Relaxed structures from a DFT study of an O vacancy near the interface of amorphous Al2O3 on amorphous In3GaZn2O8

They can include metastable forms and reference structures, such as a clean host or a free molecule. Learned potentials proposed many of the starting structures, and made any amorphous part.

A periodic cell (Al104Ga20In60O315Zn40), relaxed in HSE06:
539
Lattice="11 11 0 -11 11 0 0 0 26.1985" pbc="T T T"
O -3.476 9.463 0.226
O 0.321 10.069 0.175
O 0.359 21.103 0.21
O 7.511 9.459 0.267
In -2.695 14.521 0.302
In -2.757 3.505 0.4
In 2.567 3.76 0.644
O -5.459 7.174 0.624
O 5.553 7.15 0.59
In 2.575 14.78 0.635
Zn 3.567 11.384 0.75
Zn 6.865 11.206 0.811
Zn -7.427 11.366 0.764
Zn -4.07 11.214 0.851
O -1.777 5.172 1.009
Ga -5.261 5.294 1.048
O -1.743 16.174 1.025
Ga -5.253 16.265 1.043
In 3.48 7.452 1.056
O 1.319 7.715 1.127
In -1.629 9.098 1.067
O -5.033 14.184 1.14
In 3.469 18.48 1.086
O 1.32 18.733 1.145
In -1.652 20.11 1.137
O 5.984 14.183 1.155
O 3.867 5.22 1.401
In 0.079 6.022 1.383
O 3.87 16.231 1.415
In 0.104 17.036 1.414
Zn 0.041 2.43 1.625
Zn 0.046 13.474 1.558
O -1.83 2.267 1.746
O -7.735 9.701 1.741
O 3.249 9.697 1.686
O -1.826 13.289 1.704
Zn 1.318 9.735 1.917
O -7.708 13.056 1.912
O 3.295 13.06 1.918
Zn -9.675 9.723 1.957
O 1.037 3.998 2.258
O 1.044 15.006 2.266
O -1.58 7.503 2.394
O -1.576 18.498 2.45
O -2.18 10.535 2.541
O -5.145 11.141 2.463
O 5.809 11.122 2.458
O 0.842 11.83 2.536
O 8.833 10.518 2.617
O -10.137 11.817 2.591
Zn -2.539 5.715 2.72
Zn -2.538 16.719 2.704
O -4.481 5.667 2.762
In -5.657 13.147 2.799
In 5.342 13.137 2.802
O -4.48 16.661 2.764
O -7.074 7.295 3.14
O 3.929 7.291 3.099
Zn 4.149 5.211 3.406
Ga -0.703 11.144 3.442
Zn 4.139 16.207 3.412
In 4.3 9.509 3.474
Ga 10.323 11.108 3.511
Ga -8.647 12.559 3.476
Ga 2.325 12.555 3.455
Zn -2.131 13.746 3.531
Zn -2.164 2.697 3.581
O 0.526 6.509 3.571
In -6.72 9.487 3.56
O 0.194 9.471 3.583
O 0.57 17.535 3.616
O 0.232 20.456 3.634
O -1.581 4.491 4.024
O 7.122 12.926 4.014
O -3.844 12.995 3.964
O -1.565 15.522 4.04
Zn 2.277 7.118 4.139
Ga -0.828 7.75 4.1
O 6.128 8.921 4.162
O -4.86 8.96 4.218
In -3.737 10.723 4.179
In 7.251 10.685 4.228
O 4.724 14.534 4.204
O -6.265 14.55 4.199
Ga -0.817 18.744 4.151
In 0.646 4.449 4.297
O 3.475 11.348 4.289
O -7.412 11.418 4.28
In 0.643 15.477 4.307
Zn 2.325 18.146 4.286
O -0.986 1.477 4.638
In -4.563 6.927 4.584
In 6.467 6.923 4.587
O -1.001 12.481 4.619
O 2.674 5.328 4.821
O 2.671 16.306 4.812
O 1.787 2.618 4.87
O 1.75 13.605 4.856
O -2.458 7.171 5.006
O 2.882 8.729 5.067
O -2.458 18.161 5.066
O -8.039 8.762 5.196
Zn 1.139 9.552 5.3
Zn 1.178 20.5 5.379
O -2.179 10.174 5.612
In -4.654 13.94 5.635
O -4.16 5.015 5.683
O 8.789 10.173 5.666
In 6.274 13.887 5.663
O -4.143 16.04 5.713
O -0.134 8.132 5.879
O -0.157 19.116 5.91
O 6.215 11.369 6.028
Zn -6.631 11.576 6.048
O -4.587 11.55 6.038
In -2.05 4.955 6.066
Zn 4.257 11.452 6.08
In -2.025 16.045 6.072
In 3.156 3.919 6.182
In 3.128 14.904 6.166
O 0.103 4.888 6.253
O -5.802 7.004 6.287
O 5.237 7.039 6.333
O 0.121 15.875 6.304
Zn 1.21 1.63 6.525
In 9.188 12.047 6.539
In -1.907 12.057 6.499
Zn 1.181 12.6 6.471
O -6.434 13.449 6.625
O 4.449 13.351 6.585
O -2.909 2.959 6.743
In -2.128 8.419 6.848
O -9.835 10.695 6.843
O 1.376 10.65 6.825
O -2.842 13.997 6.798
In 3.775 8.271 6.875
Zn 0.354 6.599 7.019
In -2.101 19.438 6.968
In -7.068 8.353 7.098
Zn 0.395 17.611 7.09
Zn -5.148 5.508 7.311
O -0.369 2.119 7.44
Zn -5.069 16.551 7.364
O -0.349 12.797 7.55
O -1.657 6.426 7.622
O -6.677 10.384 7.621
O 2.161 2.878 7.729
O 4.249 10.1 7.74
O 2.079 13.913 7.698
O -1.648 17.415 7.674
O 1.891 18.793 7.799
O 1.889 7.777 7.879
O 4.211 4.8 8.045
O -3.812 8.807 8.006
In 6.439 10.726 8.054
In -4.564 10.821 8.056
O 4.191 15.717 8.086
O 7.274 8.797 8.218
Ga 0.969 9.504 8.163
Ga 1 20.478 8.188
O 8.326 11.646 8.404
O -2.648 11.609 8.474
O -0.75 9.088 8.696
In -6.99 13.622 8.708
In 3.96 13.6 8.676
O -0.681 19.99 8.76
O -4.17 4.835 8.917
O 5.872 12.73 8.87
In 7.761 13.749 8.863
In -3.22 13.85 8.903
O -5.051 12.782 8.975
In 0.34 14.018 9.013
O -4.121 15.855 8.986
In 0.327 2.949 9.14
Zn -2.345 5.604 9.248
O -6.611 8.138 9.23
Zn -2.346 16.7 9.331
O -1.57 3.862 9.695
O -1.492 14.898 9.742
Zn 2.488 18.513 9.73
O -9.115 9.732 9.785
O 1.8 9.662 9.838
Zn 2.027 7.514 9.858
In -4.463 8.202 9.894
In -7.046 10.235 9.911
In 3.836 10.307 9.922
O 3.032 12.198 9.936
In 4.882 5.322 9.997
O -7.768 12.206 10.066
In 4.963 16.147 10.076
O -4.921 10.234 10.213
O 5.837 10.373 10.246
Ga -0.912 8.116 10.295
In -1.888 11.207 10.332
O -0.315 1.271 10.353
O 1.761 3.761 10.371
O -2.527 7.241 10.373
In 7.21 8.642 10.435
In 9.022 10.972 10.363
O 1.699 14.676 10.416
Ga -0.571 19.133 10.436
O 5.669 7.157 10.451
O -0.264 12.454 10.47
O 0.781 17.914 10.528
O 0.393 6.911 10.677
Zn -9.67 11.373 10.729
Zn 1.336 11.471 10.692
O 4.561 14.23 10.729
O -6.391 14.405 10.701
O -2.127 18.091 10.694
Zn 5.905 12.593 10.916
O 7.848 12.814 10.886
O 3.144 6.421 10.956
Zn -5.052 12.868 10.993
O -3.055 12.853 10.962
O 3.357 17.257 11.03
O -4.943 6.538 11.149
O -1.173 9.581 11.497
Ga -8.062 13.745 11.496
Ga 2.931 13.73 11.546
In 1.528 16.329 11.669
O -0.499 20.468 11.735
In -1.78 2.97 11.84
In 1.408 5.297 11.843
In -1.565 14.05 11.861
O -7.281 9.528 12.023
O 3.702 9.589 12.009
Zn -3.113 6.418 12.136
In 4.528 7.593 12.151
In -6.474 7.491 12.303
O -8.996 12.323 12.292
O 2.053 12.276 12.326
O -0.166 3.988 12.434
Zn -2.102 17.139 12.424
O -3.032 4.569 12.623
O 6.348 8.59 12.629
O -2.978 15.482 12.621
O -0.24 15.635 12.622
O -4.76 8.608 12.695
O 5.248 12.245 12.719
O -5.679 12.276 12.701
O 2.904 4.1 12.788
Zn -5.493 10.385 12.779
Zn 5.52 10.368 12.835
O 2.757 15.07 12.849
O -1.023 1.435 13.343
Ga -1.078 8.977 13.288
O -0.949 12.526 13.296
Ga -0.865 19.966 13.447
O -2.314 7.62 13.482
Ga 0.801 1.404 13.626
O 0.616 8.356 13.708
In -8.539 9.372 13.667
In 2.46 9.41 13.658
Ga 0.862 12.402 13.676
O -2.127 18.596 13.659
O 3.522 7.536 13.926
O 0.884 5.648 13.997
O 3.47 18.499 14.031
O 0.729 19.171 13.968
Al -0.046 4.188 14.162
Ga -5.094 13.065 14.227
Ga 5.832 13.094 14.207
O -5.292 14.913 14.215
O 5.623 14.936 14.203
Al -3.517 4.218 14.272
Zn 3.873 4.505 14.3
Al -3.448 15.213 14.308
Al 0.079 15.311 14.347
Zn 3.774 15.522 14.343
O -9.696 10.878 14.542
O -3.296 13.43 14.549
O 7.641 13.431 14.487
In -3.881 8.542 14.581
In 7.175 8.478 14.57
O 1.32 10.894 14.585
O 0.941 2.856 14.747
O 6.337 10.399 14.679
O -4.626 10.497 14.66
O -1.557 9.965 14.806
O 0.893 13.831 14.793
Al 0.712 7.065 14.933
O 9.47 9.939 14.894
O 1.254 16.464 14.905
O -1.539 4.466 15.074
O -1.522 15.559 15.06
In -1.857 12.105 15.233
In 9.105 12.099 15.225
Al 0.81 18.097 15.337
O -3.725 5.675 15.365
O -3.702 16.689 15.388
O 3.058 9.345 15.705
O -7.865 9.422 15.706
O -0.821 7.249 15.843
Al 3.665 7.609 15.803
O 4.058 5.751 15.872
Al -7.292 7.672 15.895
O -5.359 7.671 15.922
O 5.629 7.666 15.922
O -5.754 12.582 15.932
O 5.207 12.57 15.921
O 4.018 16.777 15.894
Al -2.04 5.944 15.963
Al -2.034 16.962 16.049
O -0.789 18.243 16.094
O 1.935 6.869 16.153
Al -9.162 10.508 16.249
O 3.002 3.518 16.288
Al -1.251 8.965 16.29
Al 1.821 10.483 16.287
Al -4.845 11.076 16.284
Al 6.117 11.059 16.276
O 2.957 14.512 16.295
Al -5.258 5.833 16.382
Al 5.771 5.841 16.394
Al -1.253 19.981 16.397
Al 1.225 2.634 16.514
O -2.939 8.49 16.604
O 8.049 8.489 16.625
Al 1.201 13.619 16.582
Al 2.284 16.213 16.573
O 2.029 18.099 16.562
O -0.621 2.055 16.694
Al 2.379 5.185 16.671
O -0.653 13.027 16.735
O -3.171 11.397 16.801
O 7.792 11.411 16.782
O 0.273 9.693 16.941
O -8.947 12.123 16.864
O 2.04 12.108 16.884
O 0.317 20.711 16.944
O 0.643 4.318 17.029
Al -6.476 13.866 16.958
Al 4.489 13.873 16.959
O -5.28 15.177 17.234
O 0.543 15.25 17.157
O 5.712 15.169 17.212
Al -1.233 3.584 17.369
O 5.47 9.847 17.386
O -5.483 9.865 17.382
O -2.115 5.165 17.55
Al -4.487 8.266 17.487
Al 6.507 8.277 17.48
Al -1.239 14.544 17.484
O -2.141 16.122 17.597
O 8.029 13.891 17.818
O -4.381 6.396 17.948
O 3.851 7.739 17.85
O -6.99 7.771 17.905
O -2.993 13.862 17.885
O -4.397 17.413 17.966
Al -3.755 4.46 18.101
Al -3.764 15.434 18.147
O 2.57 10.233 18.209
O -8.393 10.25 18.218
Al 4.071 9.391 18.34
Al 7.893 12.238 18.338
O 2.531 5.311 18.426
Al -6.879 9.433 18.355
Al -3.096 12.201 18.365
O -6.805 13.017 18.446
O 2.516 16.279 18.37
O 4.18 13.023 18.455
Al 0.811 9.608 18.68
Al -8.47 12.121 18.699
Al 2.524 12.114 18.716
Al 0.852 20.614 18.673
O 1.422 2.574 18.772
O 1.393 13.541 18.799
Al 2.695 17.964 18.796
Al 2.698 6.962 18.936
Al 1.083 4.376 19.049
Al 1.103 15.372 19.055
O -0.808 3.496 19.166
O 1.312 7.992 19.159
O -4.197 8.546 19.244
O 6.789 8.56 19.238
O -4.545 11.597 19.194
O 6.451 11.622 19.17
O 1.325 19.001 19.172
O -0.858 20.101 19.245
O -0.863 9.084 19.283
O 9.318 11.883 19.338
O -0.855 14.465 19.275
O 0.02 5.755 19.441
O -1.688 11.862 19.387
Al -0.125 1.854 19.504
O -10.211 11.214 19.54
O 0.023 16.737 19.497
O 0.77 11.19 19.576
Al -0.133 12.838 19.567
Al -3.81 6.81 19.679
Al -3.808 17.832 19.684
O -3.528 4.751 19.859
Al -1.59 5.042 19.933
Al -0.357 7.433 19.907
O -3.548 15.763 19.896
Al -0.341 18.441 19.9
O -2.099 6.812 20.025
Al -5.95 12.548 19.956
Al 5.051 12.563 19.966
Al -1.592 16.049 19.991
O -2.096 17.822 20.015
O -6.476 9.408 20.145
O 4.501 9.381 20.134
Al 9.462 10.358 20.243
Al -4.637 9.997 20.303
Al 6.352 10.018 20.282
Al -1.539 10.337 20.277
O -7.659 11.894 20.399
O 3.326 11.888 20.399
O 3.418 17.791 20.448
O 3.415 6.792 20.536
O 1.855 15.289 20.849
O 1.821 4.321 20.88
O -5.089 6.408 20.863
O 5.913 6.434 20.878
O -5.138 13.873 20.943
O 5.884 13.855 20.965
O -3.047 10.198 21.088
O 7.951 10.23 21.05
O 0.43 1.916 21.244
Al -6.221 7.777 21.235
Al 4.801 7.8 21.283
O 0.433 12.897 21.296
Al -4.906 15.682 21.312
Al 6.104 15.658 21.314
Al -10.067 11.207 21.443
O -5.446 11.397 21.413
O 5.536 11.393 21.387
O -8.944 9.845 21.547
Al -7.231 10.494 21.484
Al 3.772 10.504 21.483
Al 0.932 11.183 21.475
O -1.198 4.648 21.621
Al 2.916 5.508 21.624
O 0.128 7.429 21.619
O 2.062 9.827 21.563
Al 2.925 16.52 21.555
O 0.109 18.473 21.616
O -0.607 10.393 21.747
O 10.39 10.426 21.718
O -1.256 15.683 21.703
O -4.876 8.792 21.948
O 6.134 8.833 21.955
Al 1.349 3.109 22.066
Al 1.377 14.113 22.065
O 4.334 4.597 22.209
O 4.331 15.601 22.189
Al -4.582 12.747 22.258
Al 6.473 12.708 22.301
Al 1.68 8.146 22.385
Al 1.661 19.17 22.366
Al 0.08 5.754 22.509
O -7.402 8.266 22.55
Al 0.096 16.797 22.533
O 3.6 8.26 22.577
Al -3.477 9.515 22.649
Al 7.528 9.607 22.642
O -2.896 13.194 22.711
O 8.136 13.304 22.687
O 1.882 17.328 22.723
O -3.852 4.862 22.83
O 1.859 6.297 22.791
O -3.864 15.809 22.828
Al -2.281 14.943 22.931
Al -2.214 4.099 22.967
O -8.258 13.432 22.99
O 2.748 13.417 22.997
O 0.605 4.041 23.317
O -7.054 10.917 23.293
O 3.941 10.92 23.302
O 0.656 15.082 23.291
Al -0.574 9.957 23.43
O -10.014 11.439 23.416
O 0.98 11.404 23.448
Al -0.576 21.027 23.418
O -2.047 8.856 23.454
O 8.942 8.944 23.471
Al -6.886 14.418 23.517
Al 4.112 14.426 23.505
O -3.986 10.989 23.633
O 6.995 11.105 23.557
O -5.452 13.379 23.686
O 5.554 13.407 23.685
O -1.205 5.872 23.769
O 0.718 8.778 23.855
Al -8.383 11.877 23.858
Al 2.612 11.876 23.881
O -0.981 17.032 23.887
O 0.706 19.827 23.86
O -6.051 6.411 24.118
O 5.007 6.441 24.083
Al -4.499 5.748 24.238
Al -6.921 7.877 24.186
Al 4.123 7.897 24.199
Al -2.669 12.222 24.221
Al -4.451 16.752 24.236
Al 5.381 10.804 24.334
Al 8.508 12.514 24.256
Al -1.793 7.354 24.422
Al -5.644 10.769 24.36
Al -1.744 18.445 24.438
O -1.23 11.263 24.547
O -1.693 3.361 24.596
O 9.808 11.343 24.555
O -1.702 14.527 24.57
O -3.495 7.106 24.83
O -5.68 9.068 24.803
O 5.359 9.097 24.799
O -3.448 18.113 24.819
Al 0.024 14.954 24.907
Al 0.04 3.841 24.951
O 2.79 8.036 25.328
Al 0.466 11.639 25.325
O -7.013 14.391 25.295
O 3.987 14.398 25.293
O 2.769 19.05 25.338
Al 0.505 0.617 25.354
O -8.674 11.662 25.534
O -4.433 4.609 25.593
Al 0.984 8.404 25.615
O 2.287 11.691 25.559
O -3.566 12.764 25.646
Al -5.344 13.569 25.605
Al 5.662 13.592 25.588
O -4.415 15.608 25.586
Al 0.971 19.444 25.63
O 7.429 12.787 25.652
O -0.78 7.766 25.797
Al -4.504 8.201 25.807
Al 6.521 8.195 25.796
O -5.838 11.745 25.83
O 5.158 11.761 25.82
O 0.339 13.367 25.793
O 0.406 2.331 25.863
O -0.801 18.869 25.858
O 0.998 4.934 25.956
O 1.026 15.955 25.974
